Relaxed surfaces of ZrNa2Br6 (R-3)

Miller indices refer to the conventional cell with roughly a = 7.2 Å, c = 19.1 Å. A slab's termination, or an adsorbate's site, needn't be the most stable one. Unless it was free, the lattice is the bulk crystal's, which may come from another functional.

A (0001) slab (18 Br, 6 Na and 3 Zr atoms), relaxed in r2SCAN+rVV10:
27
Lattice="7.1475 0 0 -3.5737 6.1899 0 0 0 30.4101" pbc="T T F"
Br -1.031 1.89 7.526
Br 2.452 4.352 7.526
Br -1.421 6.137 7.526
Na 3.574 2.063 8.972
Zr 0 0 9.058
Na 0 4.127 9.154
Br 4.999 0.06 10.595
Br 1.126 1.831 10.595
Br 4.596 4.299 10.595
Br -1.155 2.309 13.674
Br 2.152 4.035 13.674
Br -0.997 6.036 13.674
Na 0 0 15.065
Zr 0 4.127 15.205
Na 3.574 2.063 15.345
Br 0.997 2.217 16.736
Br -2.152 4.218 16.736
Br 1.155 5.945 16.736
Br 2.447 0.232 19.815
Br 5.723 2.003 19.815
Br 2.551 3.954 19.815
Na 0 4.127 21.256
Na 0 0 21.438
Zr 3.574 2.063 21.352
Br 4.605 0.173 22.884
Br 1.421 2.116 22.884
Br 4.695 3.901 22.884

A (10-17) slab (30 Br, 10 Na and 5 Zr atoms), relaxed in r2SCAN+rVV10:
45
Lattice="7.1475 0 0 -3.5737 15.7008 0 0 0 28.9788" pbc="T T F"
Br -2.308 14.624 7.596
Br 5.066 0.58 8.179
Br 1.066 2.37 8.983
Na 0.059 13.933 9.077
Zr -3.517 15.693 9.641
Br 4.716 4.652 9.91
Na 3.618 1.967 10.346
Br 2.587 13.395 10.305
Br 1.44 6.274 10.617
Br -1.399 15.234 11.175
Na 0.019 3.776 11.317
Br 4.622 8.065 11.391
Br 6.04 1.125 11.758
Zr 3.592 5.709 12.05
Br 1.127 10.32 12.346
Br 2.574 3.377 12.723
Na 0.015 7.627 12.791
Br -2.153 11.936 13.059
Br 5.739 5.165 13.487
Na 3.58 9.45 13.763
Br 1.014 13.733 13.829
Br 2.458 6.789 14.179
Zr 0 11.388 14.489
Br 1.116 0.286 14.799
Br -1.014 9.043 15.15
Na 3.567 13.326 15.216
Br 4.982 1.911 15.492
Br 2.153 10.84 15.92
Na -0.015 15.149 16.188
Br 1 3.699 16.256
Br -1.127 12.456 16.633
Zr -0.018 1.366 16.929
Br 4.681 5.951 17.221
Br 2.526 14.711 17.588
Na 3.555 3.3 17.662
Br 1.399 7.543 17.804
Br 2.134 0.801 18.361
Na -0.044 5.109 18.632
Br 4.56 9.382 18.674
Br 6.005 2.423 19.069
Zr 3.517 7.083 19.338
Na -0.059 8.844 19.902
Br 2.507 4.706 19.996
Br 5.655 6.495 20.8
Br 2.308 8.153 21.383

A (01-15) slab (24 Br, 8 Na and 4 Zr atoms), relaxed in r2SCAN+rVV10:
36
Lattice="7.1475 0 0 3.5737 12.0142 0 0 0 29.13" pbc="T T F"
Br 6.047 10.299 7.572
Br 9.282 8.586 8.484
Na 3.582 11.059 8.822
Br 6.031 7.081 9.439
Zr 7.149 9.48 9.797
Br 8.305 11.784 10.165
Br 2.542 4.948 10.666
Na 3.57 7.701 10.915
Br 5.015 10.26 11.168
Br 5.724 3.298 11.683
Na 7.144 5.877 11.835
Br 8.184 8.594 12.083
Br 2.426 1.779 12.598
Zr 3.564 4.139 12.967
Br 4.691 6.493 13.346
Br 9.717 11.701 13.874
Na 7.144 2.44 14.13
Br 8.564 4.995 14.242
Br 5.731 10.007 14.887
Na 3.578 0.548 15
Br 4.578 3.301 15.256
Br 9.604 8.509 15.784
Zr 3.583 10.863 16.163
Br 1.148 1.209 16.532
Br 6.111 6.408 17.047
Na 7.151 9.125 17.295
Br 8.571 11.704 17.447
Br 2.132 4.742 17.962
Na 3.577 7.301 18.215
Br 4.606 10.054 18.464
Br 5.989 3.218 18.965
Zr 7.146 5.522 19.333
Br 8.264 7.92 19.691
Na 3.566 3.943 20.308
Br 5.013 6.416 20.646
Br 8.248 4.703 21.558

A (10-14) slab (18 Br, 6 Na and 3 Zr atoms), relaxed in r2SCAN+rVV10:
27
Lattice="7.1475 0 0 0 10.2969 0 0 0 27.0512" pbc="T T F"
Br 1.26 9.729 7.572
Br 5.052 0.905 8.525
Na 3.613 8.712 8.874
Br 1.044 2.448 9.756
Zr 0.036 10.269 9.808
Br 6.145 7.879 9.889
Na 3.593 1.737 10.971
Br 4.717 4.432 11.198
Br 2.142 9.462 11.203
Br 6.004 0.555 12.125
Br 1.417 5.806 12.253
Na 0.007 3.213 12.391
Br 4.564 7.404 13.426
Zr 3.574 4.961 13.526
Br 2.583 2.519 13.625
Na 7.14 6.71 14.661
Br 5.73 4.117 14.799
Br 1.144 9.367 14.926
Br 5.005 0.461 15.848
Br 2.43 5.491 15.853
Na 3.555 8.185 16.081
Br 1.002 2.043 17.162
Zr 7.111 9.95 17.243
Br 6.104 7.475 17.295
Na 3.535 1.211 18.178
Br 2.095 9.017 18.526
Br 5.887 0.194 19.479

A (0001) slab (24 Br, 8 Na and 4 Zr atoms), relaxed in r2SCAN+rVV10 with the first 12 atoms held:
36
Lattice="7.1475 0 0 -3.5737 6.1899 0 0 0 36.5673" pbc="T T F"
Na 0 0 15.057
Zr 0 4.127 15.205
Na 3.574 2.063 15.354
Br 0.991 2.219 16.753
Br -2.147 4.222 16.753
Br 1.156 5.939 16.753
Br 2.418 0.251 19.814
Br 5.721 1.968 19.814
Br 2.582 3.971 19.814
Na 0 4.127 21.214
Zr 3.574 2.063 21.362
Na 0 0 21.511
Br -1.031 1.89 7.526
Br 2.452 4.352 7.526
Br -1.421 6.137 7.526
Na 3.574 2.063 8.972
Zr 0 0 9.058
Na 0 4.127 9.154
Br 4.999 0.06 10.595
Br 1.126 1.831 10.595
Br 4.596 4.299 10.595
Br -1.155 2.309 13.674
Br 2.152 4.035 13.674
Br -0.997 6.036 13.674
Br 4.571 0.154 22.893
Br 1.422 2.155 22.893
Br 4.729 3.881 22.893
Br -1.023 1.891 25.972
Br 2.447 4.359 25.972
Br -1.425 6.13 25.972
Na 3.574 2.063 27.413
Zr 0 0 27.509
Na 0 4.127 27.595
Br 4.995 0.052 29.042
Br 1.122 1.838 29.042
Br 4.605 4.3 29.042
